Hexagonal SbGa2As3 from first principles

The formula and the starting structure were drawn at random, so another structure may well be more stable.

How was it computed?
We optimised the atoms and lattice with plane-wave LDA in VASP, keeping the symmetry. For comparison we relaxed it with the machine-learned potential PET-OMat-S.

Computing times, on virtual CPUs of a shared server
Method | k-points | One run
LDA (VASP) | 12×12×4 | 78 s on 1 CPU
PET-OMat-S | n/a | under 1 s on 1 CPU
One run is the wall time to compute the 6-atom cell from scratch, at fixed geometry with those k-points, plus any analysis of its bands, orbitals and charges, which differs between methods.

A machine-learned potential finds that this structure, once disturbed, distorts and gains at least 149 meV per atom. The density of states is a broadened average over interpolated bands, and can be 20% or more from the value at the Fermi level itself.

What does the calculation predict?
Formation energy (eV/atom): LDA gives 0.040, PET-OMat-S gives 0.072
Volume per atom (Å³): LDA gives 20.06, PET-OMat-S gives 21.55
Bulk modulus (GPa): PET-OMat-S gives 65
Density of states at E_F (states/eV per atom): LDA gives 0.42

It has no band gap in LDA.

What is known of its stability?
At 0 K, PET-OMat-S finds it unstable, with imaginary vibration in a supercell of 24 atoms (down to 32i cm⁻¹). In LDA it is unstable against its elements.

Where are the atoms?
data_SbGa2As3
_symmetry_space_group_name_H-M 'P-6m2'
_symmetry_Int_Tables_number 187
_cell_length_a 3.725
_cell_length_b 3.725
_cell_length_c 10.015
_cell_angle_alpha 90
_cell_angle_beta 90
_cell_angle_gamma 120
loop_
_atom_site_label
_atom_site_fract_x
_atom_site_fract_y
_atom_site_fract_z
Ga1 0.6667 0.3333 0.1538
As1 0 0 0
As2 0.3333 0.6667 0.3082
Sb1 0.6667 0.3333 0.5